Relaxed crystal structures

AsSe2 (C2/m), relaxed in r2SCAN+rVV10:
{"group": "C2/m", "cell": {"a": 15.691, "b": 3.849, "c": 12.05, "beta": 124.97}, "sites": [["As", "4i", 0.1293, 0, 0.4377], ["As", "4i", 0.1836, 0, 0.0597], ["Se", "4i", 0.1675, 0, 0.8498], ["Se", "4i", 0.2973, 0, 0.6496], ["Se", "4i", 0.4084, 0, 0.4375], ["Se", "4i", 0.467, 0, 0.0671]]}

AsS2 (C2), relaxed in r2SCAN+rVV10:
{"group": "C2", "cell": {"a": 14.36, "b": 4.113, "c": 11.344, "beta": 122.79}, "sites": [["As", "4c", 0.132, 0, 0.4415], ["As", "4c", 0.1837, 0.9013, 0.0598], ["S", "4c", 0.031, 0.2404, 0.9368], ["S", "4c", 0.0848, 0.3411, 0.5635], ["S", "4c", 0.1711, 0.7657, 0.8589], ["S", "4c", 0.207, 0.3655, 0.3583]]}
